Relaxed surfaces of Cu2BeGeS4 (I-4)

Miller indices refer to the conventional cell with roughly a = 5.2 Å, c = 10.0 Å. A slab's termination, or an adsorbate's site, needn't be the most stable one. Unless it was free, the lattice is the bulk crystal's, which may come from another functional.

A (110) slab (6 Be, 12 Cu, 6 Ge and 24 S atoms), relaxed in r2SCAN:
48
Lattice="7.3672 0 0 0 10.0979 0 0 0 25.236" pbc="T T F"
S 1.913 6.146 6.967
S 5.337 6.333 7.165
Cu 7.332 5.42 7.544
Be 3.588 5.369 7.637
Ge 1.796 2.194 8.548
S 3.612 3.724 8.822
Cu 1.842 7.497 8.756
S 7.358 8.888 8.792
Ge 5.536 7.668 8.96
S 3.681 8.913 9.008
S 0.061 3.798 9.069
Cu 5.51 2.804 9.384
S 1.944 1.203 10.714
Cu 3.691 4.984 10.729
Cu 0.056 10.02 10.733
S 5.447 1.12 10.836
Be 7.353 5.05 10.763
S 1.758 6.244 10.764
S 5.607 6.252 10.768
Be 3.618 10.035 10.755
S 7.35 3.817 12.513
S 3.663 8.852 12.549
Cu 1.83 2.476 12.583
Ge 5.526 2.483 12.639
Ge 1.842 7.532 12.597
S 3.704 3.803 12.687
Cu 5.537 7.525 12.653
S 0.017 8.866 12.723
S 1.92 6.169 14.4
Be 0.015 0.001 14.473
S 1.76 1.203 14.468
S 5.609 1.195 14.472
Be 3.749 4.986 14.481
Cu 7.311 4.971 14.503
S 5.423 6.252 14.522
Cu 3.676 10.033 14.507
Cu 1.857 7.853 15.852
S 3.686 3.864 16.228
S 7.306 8.847 16.167
Ge 1.831 2.619 16.276
S 0.009 3.839 16.444
S 3.755 8.773 16.414
Cu 5.526 2.448 16.48
Ge 5.571 7.243 16.688
Be 3.779 0.32 17.599
Cu 0.035 0.371 17.692
S 2.03 1.284 18.071
S 5.454 1.097 18.269
